Relaxed structures from a DFT study of C on O's site next to interstitial H in Al2O3 (R-3c)

They can include metastable forms, forms that only their symmetry keeps from distorting, and reference structures, such as a clean host or a free molecule. Many lattices were held, and may come from another functional. Learned potentials proposed many of the starting structures, and made any amorphous part.

A supercell with the defect (32 Al, 1 C, 1 H and 47 O atoms, charge +1), relaxed in r2SCAN:
81
Lattice="4.7596 8.2438 0 9.5191 0 0 4.7596 -2.7479 -8.6642" pbc="T T T"
Al 9.544 -0.008 -8.43
Al 14.293 0.008 -8.408
Al 11.921 4.124 -8.361
Al 16.546 4.121 -8.336
O 8.077 2.784 -7.656
O 5.678 -1.366 -7.575
O 10.458 -1.39 -7.584
O 7.88 -0.101 -7.599
O 12.627 -0.122 -7.56
O 10.244 1.473 -7.572
O 15.019 1.503 -7.593
O 12.832 2.733 -7.561
O 10.234 4.012 -7.611
O 14.962 4.015 -7.556
O 12.624 5.618 -7.57
O 17.403 5.573 -7.618
Al 7.148 1.376 -6.757
Al 14.251 5.519 -6.754
Al 11.891 1.367 -6.732
Al 9.511 5.493 -6.739
Al 7.099 -1.374 -6.264
Al 14.257 2.726 -6.251
Al 9.507 2.75 -6.264
Al 11.877 -1.371 -6.23
O 8.744 -1.501 -5.457
O 4.01 -1.495 -5.412
O 6.39 0.121 -5.438
O 11.126 0.07 -5.351
O 8.579 1.385 -5.446
O 13.335 1.353 -5.41
O 6.406 2.644 -5.438
O 11.147 2.613 -5.426
O 8.765 4.232 -5.426
O 13.493 4.2 -5.442
O 10.942 5.482 -5.435
O 15.698 5.498 -5.401
Al 4.755 -0.007 -4.575
Al 9.432 -0.03 -4.566
Al 7.122 4.127 -4.564
Al 11.83 4.09 -4.582
Al 14.144 5.384 -4.198
Al 7.119 1.405 -4.116
Al 11.894 1.355 -4.087
Al 9.497 5.504 -4.097
O 8.03 0.06 -3.293
O 5.668 4.063 -3.282
O 10.412 4.131 -3.256
O 12.541 5.332 -3.307
O 10.255 6.985 -3.256
O 3.311 0 -3.231
O 5.491 1.254 -3.248
O 10.249 1.304 -3.245
O 12.612 2.843 -3.249
O 7.869 2.876 -3.25
O 7.854 5.403 -3.227
C 14.789 6.784 -2.962
H 5.761 5.851 -2.748
Al 11.94 6.881 -2.489
Al 4.755 2.73 -2.413
Al 9.518 2.801 -2.414
Al 7.255 6.912 -2.286
Al 4.83 0.009 -1.927
Al 9.673 0.202 -1.902
Al 7.166 4.094 -1.913
Al 11.915 4.122 -1.935
O 13.764 6.766 -1.595
O 6.525 -0.152 -1.084
O 4.077 1.48 -1.074
O 8.808 1.516 -1.06
O 6.242 2.734 -1.076
O 10.994 2.758 -1.08
O 4.063 4.011 -1.106
O 8.82 4.012 -1.081
O 11.252 5.647 -1.074
O 8.668 6.889 -1.055
O 1.73 -0.072 -1.023
O 6.525 5.558 -0.985
Al 4.837 5.457 -0.25
Al 2.426 1.408 -0.219
Al 7.165 1.375 -0.226
Al 9.533 5.483 -0.241

A supercell with the defect (32 Al, 1 C, 1 H and 47 O atoms, charge +1), relaxed in HSE06:
81
Lattice="4.7596 8.2438 0 9.5191 0 0 4.7596 -2.7479 -8.6642" pbc="T T T"
Al 9.545 -0.009 -8.429
Al 14.294 0.009 -8.406
Al 11.923 4.124 -8.359
Al 16.544 4.12 -8.332
O 8.079 2.785 -7.658
O 5.678 -1.366 -7.575
O 10.459 -1.391 -7.583
O 7.88 -0.101 -7.599
O 12.628 -0.123 -7.559
O 10.244 1.472 -7.571
O 15.02 1.504 -7.593
O 12.833 2.733 -7.56
O 10.233 4.011 -7.613
O 14.96 4.015 -7.556
O 12.625 5.618 -7.569
O 17.403 5.572 -7.619
Al 7.149 1.375 -6.758
Al 14.251 5.519 -6.753
Al 11.892 1.367 -6.733
Al 9.511 5.493 -6.74
Al 7.098 -1.374 -6.263
Al 9.506 2.749 -6.261
Al 11.876 -1.371 -6.227
Al 14.257 2.726 -6.249
O 8.743 -1.502 -5.457
O 4.009 -1.495 -5.412
O 6.39 0.121 -5.439
O 8.578 1.384 -5.445
O 13.335 1.353 -5.41
O 6.407 2.643 -5.439
O 11.148 2.613 -5.427
O 8.764 4.232 -5.426
O 13.494 4.201 -5.44
O 10.94 5.482 -5.435
O 15.697 5.498 -5.401
O 11.125 0.07 -5.349
Al 4.755 -0.007 -4.576
Al 9.433 -0.034 -4.562
Al 7.12 4.128 -4.565
Al 11.829 4.091 -4.583
Al 14.144 5.387 -4.194
Al 7.12 1.405 -4.115
Al 11.894 1.355 -4.086
Al 9.496 5.503 -4.096
O 8.029 0.061 -3.294
O 5.67 4.061 -3.281
O 10.411 4.132 -3.256
O 12.536 5.331 -3.307
O 10.253 6.986 -3.256
O 3.311 0.001 -3.231
O 5.49 1.253 -3.248
O 10.25 1.307 -3.245
O 12.612 2.843 -3.249
O 7.869 2.877 -3.249
O 7.853 5.403 -3.228
C 14.767 6.774 -2.932
H 5.77 5.85 -2.747
Al 11.939 6.882 -2.495
Al 4.755 2.73 -2.414
Al 9.518 2.805 -2.415
Al 7.252 6.913 -2.29
Al 4.83 0.008 -1.926
Al 9.681 0.21 -1.901
Al 7.167 4.094 -1.912
Al 11.916 4.123 -1.934
O 13.788 6.761 -1.624
O 6.529 -0.154 -1.083
O 4.079 1.48 -1.073
O 8.809 1.516 -1.059
O 6.243 2.733 -1.075
O 10.995 2.759 -1.08
O 4.064 4.011 -1.105
O 8.821 4.011 -1.081
O 11.255 5.649 -1.074
O 8.668 6.889 -1.057
O 1.733 -0.071 -1.022
O 6.527 5.556 -0.982
Al 2.428 1.409 -0.219
Al 7.165 1.374 -0.225
Al 4.842 5.453 -0.25
Al 9.533 5.483 -0.242

A supercell with the defect (32 Al, 1 C, 1 H and 47 O atoms, charge +1), relaxed in PBEsol:
81
Lattice="4.7596 8.2438 0 9.5191 0 0 4.7596 -2.7479 -8.6642" pbc="T T T"
Al 9.542 -0.008 -8.428
Al 14.293 0.011 -8.405
Al 11.923 4.124 -8.361
Al 16.55 4.122 -8.334
O 8.081 2.784 -7.656
O 5.678 -1.364 -7.576
O 10.46 -1.39 -7.586
O 7.879 -0.101 -7.597
O 12.627 -0.123 -7.56
O 10.241 1.472 -7.568
O 15.021 1.506 -7.593
O 12.834 2.731 -7.562
O 10.232 4.011 -7.612
O 14.96 4.014 -7.558
O 12.622 5.622 -7.571
O 17.405 5.576 -7.618
Al 7.15 1.377 -6.758
Al 14.251 5.519 -6.756
Al 11.891 1.366 -6.734
Al 9.514 5.495 -6.741
Al 7.101 -1.372 -6.262
Al 9.508 2.749 -6.259
Al 11.88 -1.372 -6.229
Al 14.259 2.725 -6.25
O 8.747 -1.5 -5.457
O 4.012 -1.495 -5.412
O 6.394 0.123 -5.435
O 11.13 0.07 -5.35
O 8.58 1.382 -5.441
O 13.336 1.353 -5.41
O 6.41 2.645 -5.44
O 11.15 2.611 -5.427
O 8.767 4.234 -5.426
O 13.493 4.202 -5.447
O 10.942 5.484 -5.435
O 15.697 5.498 -5.403
Al 4.756 -0.007 -4.576
Al 9.442 -0.037 -4.557
Al 7.123 4.13 -4.567
Al 11.831 4.091 -4.587
Al 14.146 5.39 -4.198
Al 7.123 1.405 -4.114
Al 11.897 1.356 -4.086
Al 9.496 5.504 -4.095
O 8.037 0.065 -3.279
O 10.25 1.306 -3.25
O 12.613 2.846 -3.25
O 7.869 2.879 -3.25
O 5.67 4.063 -3.283
O 10.413 4.133 -3.256
O 12.537 5.332 -3.309
O 10.253 6.987 -3.255
O 3.313 0.003 -3.231
O 5.492 1.253 -3.248
O 7.85 5.404 -3.229
C 14.771 6.771 -2.937
H 5.76 5.822 -2.736
Al 11.939 6.88 -2.492
Al 4.755 2.73 -2.414
Al 9.518 2.803 -2.416
Al 7.24 6.916 -2.295
Al 4.828 0.008 -1.924
Al 9.667 0.208 -1.903
Al 7.166 4.096 -1.912
Al 11.914 4.122 -1.935
O 13.776 6.752 -1.615
O 6.529 -0.154 -1.084
O 4.076 1.48 -1.073
O 8.805 1.522 -1.06
O 6.239 2.735 -1.077
O 10.992 2.758 -1.082
O 4.062 4.009 -1.105
O 8.821 4.013 -1.082
O 11.255 5.65 -1.075
O 8.663 6.892 -1.054
O 1.725 -0.074 -1.021
O 6.527 5.556 -0.981
Al 2.424 1.409 -0.221
Al 7.162 1.378 -0.228
Al 4.838 5.454 -0.249
Al 9.533 5.486 -0.244

A supercell with the defect (32 Al, 1 C, 1 H and 47 O atoms, charge +1), relaxed in RPBE:
81
Lattice="4.7596 8.2438 0 9.5191 0 0 4.7596 -2.7479 -8.6642" pbc="T T T"
Al 9.542 -0.008 -8.428
Al 14.292 0.011 -8.406
Al 11.923 4.124 -8.36
Al 16.552 4.122 -8.339
O 8.077 2.783 -7.657
O 5.674 -1.365 -7.576
O 10.457 -1.39 -7.586
O 7.881 -0.098 -7.597
O 12.629 -0.119 -7.56
O 10.244 1.468 -7.568
O 15.023 1.502 -7.593
O 12.831 2.732 -7.562
O 10.234 4.014 -7.612
O 14.964 4.018 -7.558
O 12.625 5.618 -7.57
O 17.408 5.572 -7.622
Al 7.151 1.378 -6.759
Al 14.252 5.518 -6.756
Al 11.891 1.366 -6.734
Al 9.514 5.495 -6.742
Al 7.101 -1.372 -6.262
Al 9.508 2.75 -6.26
Al 14.26 2.725 -6.25
Al 11.88 -1.372 -6.23
O 8.745 -1.496 -5.455
O 4.01 -1.492 -5.413
O 6.391 0.119 -5.435
O 8.585 1.382 -5.441
O 13.34 1.353 -5.411
O 6.408 2.648 -5.441
O 11.147 2.614 -5.426
O 8.764 4.23 -5.427
O 13.492 4.198 -5.446
O 10.946 5.483 -5.436
O 15.702 5.5 -5.401
O 11.127 0.065 -5.348
Al 4.756 -0.007 -4.576
Al 9.441 -0.036 -4.558
Al 7.123 4.13 -4.568
Al 11.831 4.091 -4.587
Al 14.146 5.389 -4.197
Al 7.122 1.405 -4.115
Al 11.896 1.355 -4.086
Al 9.496 5.504 -4.095
O 8.033 0.063 -3.28
O 12.614 2.842 -3.25
O 7.871 2.875 -3.251
O 5.665 4.064 -3.284
O 10.409 4.132 -3.256
O 12.539 5.336 -3.309
O 10.255 6.982 -3.255
O 3.307 0.002 -3.232
O 5.493 1.256 -3.248
O 10.25 1.306 -3.25
O 7.851 5.409 -3.23
C 14.783 6.779 -2.952
H 5.757 5.836 -2.737
Al 11.938 6.88 -2.49
Al 4.754 2.73 -2.414
Al 9.518 2.801 -2.415
Al 7.242 6.916 -2.293
Al 4.828 0.008 -1.924
Al 9.665 0.203 -1.902
Al 7.165 4.096 -1.914
Al 11.914 4.122 -1.935
O 13.762 6.758 -1.591
O 6.525 -0.15 -1.086
O 4.074 1.476 -1.074
O 8.802 1.518 -1.061
O 6.243 2.734 -1.078
O 10.995 2.758 -1.082
O 4.06 4.013 -1.105
O 8.818 4.016 -1.082
O 11.251 5.645 -1.076
O 8.668 6.891 -1.055
O 1.723 -0.071 -1.022
O 6.524 5.553 -0.981
Al 2.424 1.409 -0.221
Al 7.161 1.377 -0.228
Al 4.836 5.456 -0.249
Al 9.535 5.485 -0.245
